Relaxed structures from a DFT study of CH3CO adsorbed on Ni(111)

They can include metastable forms and reference structures, such as a clean host or a free molecule. Learned potentials proposed many of the starting structures, and made any amorphous part.

A slab (C2H3Ni64O, net moment 38.5 μB), relaxed in rev-vdW-DF2 with the first 32 atoms held:
70
Lattice="9.8909 0 0 -4.9455 8.5658 0 0 0 22.5" pbc="T T F"
Ni 0 0 6
Ni 2.473 0 6
Ni 4.946 0 6
Ni 7.418 0 6
Ni -1.236 2.141 6
Ni 1.236 2.141 6
Ni 3.709 2.141 6
Ni 6.182 2.141 6
Ni -2.473 4.283 6
Ni 0 4.283 6
Ni 2.473 4.283 6
Ni 4.946 4.283 6
Ni -3.709 6.424 6
Ni -1.236 6.424 6
Ni 1.236 6.424 6
Ni 3.709 6.424 6
Ni 0 1.428 8.019
Ni 2.473 1.428 8.019
Ni 4.946 1.428 8.019
Ni 7.418 1.428 8.019
Ni -1.236 3.569 8.019
Ni 1.236 3.569 8.019
Ni 3.709 3.569 8.019
Ni 6.182 3.569 8.019
Ni -2.473 5.71 8.019
Ni 0 5.71 8.019
Ni 2.473 5.71 8.019
Ni 4.946 5.71 8.019
Ni -3.709 7.852 8.019
Ni -1.236 7.852 8.019
Ni 1.236 7.852 8.019
Ni 3.709 7.852 8.019
Ni 1.241 0.706 10.028
Ni 3.711 0.713 10.031
Ni 6.182 0.711 10.025
Ni 8.658 0.706 10.027
Ni 0.006 2.852 10.031
Ni 2.482 2.855 10.028
Ni 4.948 2.865 10.04
Ni 7.42 2.85 10.024
Ni -1.231 4.997 10.024
Ni 1.245 4.998 10.027
Ni 3.72 4.999 10.045
Ni 6.181 4.997 10.032
Ni -2.48 7.131 10.04
Ni 0.002 7.139 10.026
Ni 4.949 7.128 10.044
Ni 2.491 7.128 10.058
Ni 0.009 0.022 12.013
Ni 4.939 0.004 12.028
Ni 7.403 0.023 12.021
Ni -1.228 2.138 12.025
Ni 1.246 2.136 12.029
Ni 3.717 2.148 12.027
Ni 6.183 2.14 12.025
Ni -2.43 4.259 12.004
Ni 0.007 4.277 12.026
Ni 2.459 4.264 12.013
Ni -1.235 6.424 12.025
Ni 1.209 6.426 12.021
Ni -2.474 8.556 12.027
Ni 4.989 4.287 12.122
Ni 6.2 6.384 12.121
Ni 3.659 6.454 12.114
C 5.329 5.489 13.649
O 4.241 6.12 13.921
H 7.047 4.482 14.516
C 6.144 5.02 14.832
H 6.432 5.896 15.437
H 5.52 4.358 15.456

A slab (C2H3Ni64O, net moment 38.9 μB), relaxed in rev-vdW-DF2 with the first 32 atoms held:
70
Lattice="9.8909 0 0 -4.9455 8.5658 0 0 0 22.5" pbc="T T F"
Ni 0 0 6
Ni 2.473 0 6
Ni 4.946 0 6
Ni 7.418 0 6
Ni -1.236 2.141 6
Ni 1.236 2.141 6
Ni 3.709 2.141 6
Ni 6.182 2.141 6
Ni -2.473 4.283 6
Ni 0 4.283 6
Ni 2.473 4.283 6
Ni 4.946 4.283 6
Ni -3.709 6.424 6
Ni -1.236 6.424 6
Ni 1.236 6.424 6
Ni 3.709 6.424 6
Ni 0 1.428 8.019
Ni 2.473 1.428 8.019
Ni 4.946 1.428 8.019
Ni 7.418 1.428 8.019
Ni -1.236 3.569 8.019
Ni 1.236 3.569 8.019
Ni 3.709 3.569 8.019
Ni 6.182 3.569 8.019
Ni -2.473 5.71 8.019
Ni 0 5.71 8.019
Ni 2.473 5.71 8.019
Ni 4.946 5.71 8.019
Ni -3.709 7.852 8.019
Ni -1.236 7.852 8.019
Ni 1.236 7.852 8.019
Ni 3.709 7.852 8.019
Ni 1.241 0.706 10.041
Ni 3.701 0.705 10.042
Ni 6.185 0.711 10.028
Ni 0.003 2.849 10.027
Ni 2.478 2.849 10.024
Ni 4.948 2.848 10.027
Ni 7.421 2.849 10.027
Ni -1.235 4.996 10.029
Ni 1.241 4.993 10.031
Ni 3.717 4.995 10.027
Ni 6.186 4.999 10.026
Ni -2.469 7.148 10.037
Ni 0.003 7.136 10.027
Ni 2.477 7.137 10.029
Ni 4.951 7.147 10.048
Ni 8.674 0.702 10.062
Ni 3.719 2.143 12.02
Ni 6.181 2.139 12.029
Ni 1.244 2.17 12.007
Ni 8.643 2.157 12.021
Ni 0.003 4.284 12.027
Ni 2.479 4.281 12.028
Ni 4.948 4.276 12.026
Ni 7.422 4.275 12.028
Ni -1.222 6.412 12.024
Ni 1.236 6.419 12.028
Ni 3.697 6.405 12.017
Ni 6.197 6.386 12.012
Ni 0.005 8.562 12.023
Ni 2.457 8.56 12.026
Ni 9.868 0.001 12.136
Ni -2.467 8.557 12.145
C -3.117 8.528 13.865
O -4.362 8.537 14.025
H 3.432 0.787 15.008
H -1.617 7.59 15.049
C -2.219 8.512 15.069
H -2.811 8.565 15.995

A slab (C2H3Ni64O, net moment 38.5 μB), relaxed in rev-vdW-DF2 with the first 32 atoms held:
70
Lattice="9.8909 0 0 -4.9455 8.5658 0 0 0 22.5" pbc="T T F"
Ni 0 0 6
Ni 2.473 0 6
Ni 4.946 0 6
Ni 7.418 0 6
Ni -1.236 2.141 6
Ni 1.236 2.141 6
Ni 3.709 2.141 6
Ni 6.182 2.141 6
Ni -2.473 4.283 6
Ni 0 4.283 6
Ni 2.473 4.283 6
Ni 4.946 4.283 6
Ni -3.709 6.424 6
Ni -1.236 6.424 6
Ni 1.236 6.424 6
Ni 3.709 6.424 6
Ni 0 1.428 8.019
Ni 2.473 1.428 8.019
Ni 4.946 1.428 8.019
Ni 7.418 1.428 8.019
Ni -1.236 3.569 8.019
Ni 1.236 3.569 8.019
Ni 3.709 3.569 8.019
Ni 6.182 3.569 8.019
Ni -2.473 5.71 8.019
Ni 0 5.71 8.019
Ni 2.473 5.71 8.019
Ni 4.946 5.71 8.019
Ni -3.709 7.852 8.019
Ni -1.236 7.852 8.019
Ni 1.236 7.852 8.019
Ni 3.709 7.852 8.019
Ni 1.242 0.724 10.048
Ni 3.715 0.711 10.028
Ni 6.19 0.712 10.03
Ni 8.662 0.725 10.042
Ni 2.467 2.845 10.048
Ni 0.004 2.853 10.038
Ni 4.951 2.854 10.027
Ni 7.428 2.852 10.029
Ni -1.229 4.99 10.029
Ni 1.231 4.985 10.042
Ni 3.708 4.993 10.027
Ni 6.184 4.996 10.02
Ni -2.469 7.134 10.027
Ni 0.006 7.132 10.029
Ni 2.476 7.136 10.033
Ni 4.948 7.142 10.027
Ni 7.424 0.004 12.029
Ni 3.745 2.133 12.021
Ni 6.189 2.137 12.026
Ni 2.494 4.296 12.015
Ni 4.948 4.284 12.024
Ni 7.389 4.3 12.002
Ni -3.709 6.422 12.024
Ni -1.228 6.421 12.025
Ni 1.237 6.417 12.029
Ni 3.71 6.424 12.028
Ni -2.447 8.539 12.021
Ni 4.945 8.541 12.015
Ni 0.015 8.557 12.029
Ni 1.293 2.109 12.117
Ni -1.239 2.168 12.118
Ni -0.023 4.272 12.117
C -0.379 3.074 13.642
O 0.709 2.446 13.923
H -2.115 4.063 14.499
C -1.198 3.551 14.82
H -1.463 2.682 15.446
H -0.586 4.241 15.425
